Relaxed crystal structures

Ge2SbTe4 (C2/m), relaxed in r2SCAN+rVV10:
{"group": "C2/m", "cell": {"a": 16.068, "b": 4.076, "c": 7.153, "beta": 115.79}, "sites": [["Ge", "4i", 0.2544, 0, 0.282], ["Sb", "2a", 0, 0, 0], ["Te", "4i", 0.1291, 0, 0.4662], ["Te", "4i", 0.3694, 0, 0.04]]}

Ge6Sb3Te12F (Cm), no spin, relaxed in r2SCAN+rVV10:
{"group": "Cm", "cell": {"a": 15.774, "b": 12.817, "c": 7.24, "beta": 116.62}, "sites": [["Ge", "2a", 0.279, 0, 0.44], ["Ge", "4b", 0.2322, 0.346, 0.2092], ["Ge", "2a", 0.7344, 0, 0.6537], ["Ge", "4b", 0.7113, 0.307, 0.6664], ["Sb", "2a", -0.0027, 0, -0.0494], ["Sb", "4b", -0.0285, 0.3348, -0.1082], ["Te", "2a", 0.1062, 0, 0.4196], ["Te", "4b", 0.1087, 0.346, 0.3905], ["Te", "2a", 0.8603, 0, 0.4714], ["Te", "4b", 0.8664, 0.3226, 0.4496], ["Te", "2a", 0.3375, 0, -0.1022], ["Te", "4b", 0.3571, 0.3384, -0.0317], ["Te", "2a", 0.6131, 0, 0.8913], ["Te", "4b", 0.6143, 0.3174, 0.902], ["F", "2a", 0.2307, 0, 0.1606]]}

Ge12Sb6NTe24 (Cm), no spin, relaxed in r2SCAN+rVV10:
{"group": "Cm", "cell": {"a": 16.084, "b": 12.097, "c": 14.362, "beta": 115.17}, "sites": [["Ge", "2a", 0.254, 0, 0.1576], ["Ge", "4b", 0.2575, 0.3296, 0.1462], ["Ge", "2a", 0.7409, 0, 0.3583], ["Ge", "4b", 0.2558, 0.1358, 0.3534], ["Ge", "2a", 0.2552, 0, 0.6414], ["Ge", "4b", 0.2588, 0.3317, 0.6388], ["Ge", "2a", 0.7431, 0, 0.8514], ["Ge", "4b", 0.7502, 0.3318, 0.8585], ["Sb", "2a", -0.0009, 0, 0.0044], ["Sb", "4b", 0.0055, 0.3352, 0.0096], ["Sb", "2a", 0.0027, 0, 0.507], ["Sb", "4b", 0.006, 0.3255, 0.5001], ["Te", "2a", 0.0587, 0, 0.2225], ["Te", "4b", 0.131, 0.3205, 0.2348], ["Te", "2a", 0.1292, 0, 0.7319], ["Te", "4b", 0.1282, 0.332, 0.7304], ["Te", "2a", 0.8683, 0, 0.2678], ["Te", "4b", 0.8829, 0.3322, 0.2681], ["Te", "2a", 0.8661, 0, 0.7608], ["Te", "4b", 0.8718, 0.333, 0.7672], ["Te", "2a", 0.3658, 0, 0.0155], ["Te", "4b", 0.3613, 0.3319, 0.0133], ["Te", "2a", 0.3786, 0, 0.5235], ["Te", "4b", 0.3688, 0.3354, 0.5179], ["Te", "2a", 0.6309, 0, 0.4783], ["Te", "4b", 0.6329, 0.3391, 0.4741], ["Te", "2a", 0.6314, 0, 0.9826], ["Te", "4b", 0.6333, 0.337, 0.9895], ["N", "2a", 0.2023, 0, 0.266]]}

Ge12Sb6NTe24 (P1), no spin, relaxed in r2SCAN+rVV10:
{"group": "P1", "cell": {"a": 10.161, "b": 12.323, "c": 14.297, "alpha": 90.18, "beta": 109.88, "gamma": 52.02}, "sites": [["Ge", "1a", 0.491, 0.7645, 0.16], ["Ge", "1a", 0.4702, 0.081, 0.1317], ["Ge", "1a", 0.4489, 0.4276, 0.1207], ["Ge", "1a", 0.4626, 0.7527, 0.6272], ["Ge", "1a", 0.4617, 0.0977, 0.6246], ["Ge", "1a", 0.4824, 0.4112, 0.64], ["Ge", "1a", 0.4459, 0.2586, 0.3465], ["Ge", "1a", 0.4336, 0.5803, 0.3465], ["Ge", "1a", 0.4712, 0.9118, 0.3473], ["Ge", "1a", 0.4567, 0.2534, 0.8499], ["Ge", "1a", 0.4583, 0.5993, 0.8538], ["Ge", "1a", 0.437, 0.936, 0.841], ["Sb", "1a", -0.0305, -0.0041, 0.0027], ["Sb", "1a", -0.0398, 0.3375, -0.0079], ["Sb", "1a", -0.0566, 0.6763, -0.0283], ["Sb", "1a", -0.0445, 0.008, 0.4805], ["Sb", "1a", -0.0513, 0.3442, 0.4777], ["Sb", "1a", -0.0278, 0.6664, 0.5059], ["Te", "1a", 0.1472, 0.8814, 0.2281], ["Te", "1a", 0.2251, 0.2048, 0.2263], ["Te", "1a", 0.2107, 0.5349, 0.2212], ["Te", "1a", 0.2173, 0.8805, 0.7212], ["Te", "1a", 0.2169, 0.2139, 0.7192], ["Te", "1a", 0.2237, 0.5427, 0.7289], ["Te", "1a", 0.6976, 0.1384, 0.2552], ["Te", "1a", 0.6892, 0.4731, 0.2542], ["Te", "1a", 0.7372, 0.7978, 0.2644], ["Te", "1a", 0.7006, 0.1333, 0.7555], ["Te", "1a", 0.7052, 0.4661, 0.7586], ["Te", "1a", 0.6983, 0.8044, 0.7507], ["Te", "1a", 0.6999, 0.6342, 0.0081], ["Te", "1a", 0.6991, 0.969, 0.0086], ["Te", "1a", 0.6953, 0.3046, 0.0081], ["Te", "1a", 0.7065, 0.6334, 0.5101], ["Te", "1a", 0.7184, 0.9655, 0.5186], ["Te", "1a", 0.693, 0.3076, 0.5079], ["Te", "1a", 0.2211, 0.3737, 0.4699], ["Te", "1a", 0.2233, 0.7037, 0.4774], ["Te", "1a", 0.2349, 0.0292, 0.4626], ["Te", "1a", 0.2204, 0.3718, 0.9691], ["Te", "1a", 0.2165, 0.7068, 0.9699], ["Te", "1a", 0.2299, 0.0361, 0.9764], ["N", "1a", 0.3659, 0.8601, 0.243]]}

CTe2 (I-42d), no spin, relaxed in r2SCAN+rVV10:
{"group": "I-42d", "cell": {"a": 5.772, "c": 8.85}, "sites": [["C", "4a", 0, 0, 0], ["Te", "8d", 0.2162, 0.25, 0.125]]}

B2Te3 (Imm2), no spin, relaxed in r2SCAN+rVV10:
{"group": "Imm2", "cell": {"a": 3.686, "b": 11.165, "c": 5.448}, "sites": [["B", "4d", 0, 0.3338, 0], ["Te", "2b", 0, 0.5, 0.7708], ["Te", "4d", 0, 0.1663, 0.7601]]}
